Relaxed structures: In(101) on BeO(11−20) (wurtzite structure)

The metal film is strained to fit the substrate, and the learned potential PET-MAD placed it. DFT then relaxed the substrate's upper half and the film's two nearest planes, with the rest of the film rigid.

The strained film alone (36 In atoms), relaxed in r2SCAN+rVV10:
36
Lattice="-9.3069 0 0 4.6535 -8.7249 0 0 0 30.7763" pbc="T T F"
In -3.96 -6.228 16.632
In -5.546 -3.341 16.641
In -0.891 -0.395 16.63
In -0.857 -6.218 16.689
In 2.234 -6.22 16.689
In -2.441 -3.306 16.69
In 0.658 -3.305 16.665
In -7.085 -0.421 16.698
In -3.998 -0.42 16.672
In -4.001 -7.967 19.434
In -5.563 -5.072 19.437
In -4.018 -2.163 19.449
In -0.912 -2.152 19.443
In -0.897 -7.981 19.459
In 2.215 -7.984 19.451
In -2.47 -5.072 19.454
In 0.639 -5.072 19.457
In -7.121 -2.17 19.456
In -4.018 -8.007 22.46
In -0.916 -8.007 22.46
In 2.187 -8.007 22.46
In -5.569 -5.099 22.46
In -2.467 -5.099 22.46
In 0.635 -5.099 22.46
In -7.12 -2.191 22.46
In -4.018 -2.191 22.46
In -0.916 -2.191 22.46
In -5.569 -6.85 25.159
In -2.467 -6.85 25.159
In 0.636 -6.85 25.159
In -7.12 -3.941 25.159
In -4.018 -3.941 25.159
In -0.916 -3.941 25.159
In -8.671 -1.033 25.159
In -5.569 -1.033 25.159
In -2.467 -1.033 25.159

The substrate's slab alone (56 Be and 56 O atoms), relaxed in r2SCAN+rVV10:
112
Lattice="-9.3069 0 0 4.6535 -8.7249 0 0 0 30.7763" pbc="T T F"
O -1.571 -8.158 5.5
O 3.082 -8.158 5.5
O -3.082 -5.976 5.502
O 1.571 -5.976 5.502
O -6.225 -3.795 5.5
O -1.571 -3.795 5.5
O -7.736 -1.614 5.502
O -3.082 -1.614 5.502
Be -1.718 -6.655 5.68
Be 2.936 -6.655 5.68
Be -2.934 -4.474 5.682
Be 1.72 -4.474 5.682
Be -6.371 -2.292 5.68
Be -1.718 -2.292 5.68
Be -7.588 -0.111 5.682
Be -2.934 -0.111 5.682
O -3.874 -8.192 6.801
O 0.78 -8.192 6.801
Be -3.893 -6.544 6.768
Be 0.76 -6.544 6.768
O -5.433 -6.011 6.801
O -0.779 -6.011 6.801
Be -5.413 -4.363 6.768
Be -0.759 -4.363 6.768
O -3.874 -3.829 6.801
O 0.78 -3.829 6.801
Be -3.893 -2.181 6.768
Be 0.76 -2.181 6.768
O -5.433 -1.649 6.801
O -0.779 -1.649 6.801
Be -5.413 0 6.768
Be -0.759 0 6.768
O -1.545 -8.197 8.163
O 3.109 -8.197 8.163
Be -1.555 -6.552 8.177
Be 3.099 -6.552 8.177
O -3.108 -6.016 8.164
O 1.545 -6.016 8.164
Be -3.098 -4.371 8.178
Be 1.555 -4.371 8.178
O -6.198 -3.835 8.163
O -1.545 -3.835 8.163
Be -6.208 -2.189 8.177
Be -1.554 -2.189 8.177
O -7.762 -1.654 8.164
O -3.108 -1.654 8.164
Be -7.752 -0.008 8.178
Be -3.098 -0.008 8.178
O -3.878 -8.196 9.509
O 0.776 -8.196 9.509
Be -3.878 -6.549 9.509
Be 0.776 -6.549 9.509
O -5.429 -6.015 9.509
O -0.775 -6.015 9.509
Be -5.429 -4.368 9.509
Be -0.775 -4.368 9.509
O -3.878 -3.834 9.509
O 0.776 -3.834 9.509
Be -3.878 -2.186 9.509
Be 0.776 -2.186 9.509
O -5.429 -1.653 9.509
O -0.775 -1.653 9.509
Be -5.429 -0.005 9.509
Be -0.775 -0.005 9.509
Be -1.555 -6.552 10.84
Be 3.099 -6.552 10.84
Be -3.099 -4.37 10.841
Be 1.555 -4.37 10.841
Be -6.208 -2.189 10.84
Be -1.555 -2.189 10.84
Be -7.752 -0.008 10.841
Be -3.099 -0.008 10.841
O -1.545 -8.198 10.855
O 3.109 -8.198 10.855
O -3.108 -6.016 10.856
O 1.545 -6.016 10.856
O -6.198 -3.835 10.855
O -1.545 -3.835 10.855
O -7.762 -1.654 10.856
O -3.108 -1.654 10.856
O -3.874 -8.192 12.217
O 0.779 -8.192 12.217
Be -3.893 -6.544 12.25
Be 0.76 -6.544 12.25
O -5.433 -6.011 12.217
O -0.779 -6.011 12.217
Be -5.414 -4.363 12.25
Be -0.76 -4.363 12.25
O -3.874 -3.83 12.217
O 0.779 -3.83 12.217
Be -3.893 -2.182 12.25
Be 0.76 -2.182 12.25
O -5.433 -1.649 12.217
O -0.779 -1.649 12.217
Be -5.414 -0.001 12.25
Be -0.76 -0.001 12.25
Be -1.719 -6.657 13.334
Be 2.934 -6.657 13.334
Be -2.933 -4.476 13.334
Be 1.721 -4.476 13.334
Be -6.373 -2.294 13.334
Be -1.719 -2.294 13.334
Be -7.586 -0.113 13.334
Be -2.933 -0.113 13.334
O -1.572 -8.159 13.517
O 3.082 -8.159 13.517
O -3.082 -5.977 13.517
O 1.572 -5.977 13.517
O -6.225 -3.796 13.517
O -1.572 -3.796 13.517
O -7.735 -1.615 13.517
O -3.082 -1.615 13.517

The strained film alone (36 In atoms), relaxed in r2SCAN+rVV10:
36
Lattice="-9.3069 0 0 4.6535 -8.7249 0 0 0 30.7763" pbc="T T F"
In -2.783 -8.659 15.624
In 0.32 -8.659 15.624
In 3.422 -8.659 15.624
In -4.334 -5.751 15.624
In -1.232 -5.751 15.624
In 1.871 -5.751 15.624
In -5.885 -2.843 15.624
In -2.783 -2.843 15.624
In 0.32 -2.843 15.624
In -4.338 -7.356 18.422
In -1.235 -7.356 18.422
In 1.867 -7.356 18.422
In -5.889 -4.448 18.422
In -2.786 -4.448 18.422
In 0.316 -4.448 18.422
In -7.44 -1.539 18.422
In -4.338 -1.539 18.422
In -1.235 -1.539 18.422
In -5.89 -6.336 21.184
In -2.787 -6.336 21.184
In 0.315 -6.336 21.184
In -7.441 -3.428 21.184
In -4.339 -3.428 21.184
In -1.236 -3.428 21.184
In -8.992 -0.519 21.184
In -5.89 -0.519 21.184
In -2.788 -0.519 21.184
In -2.788 -8.086 23.883
In 0.315 -8.086 23.883
In 3.417 -8.086 23.883
In -4.339 -5.178 23.883
In -1.236 -5.178 23.883
In 1.866 -5.178 23.883
In -5.89 -2.27 23.883
In -2.787 -2.27 23.883
In 0.315 -2.27 23.883
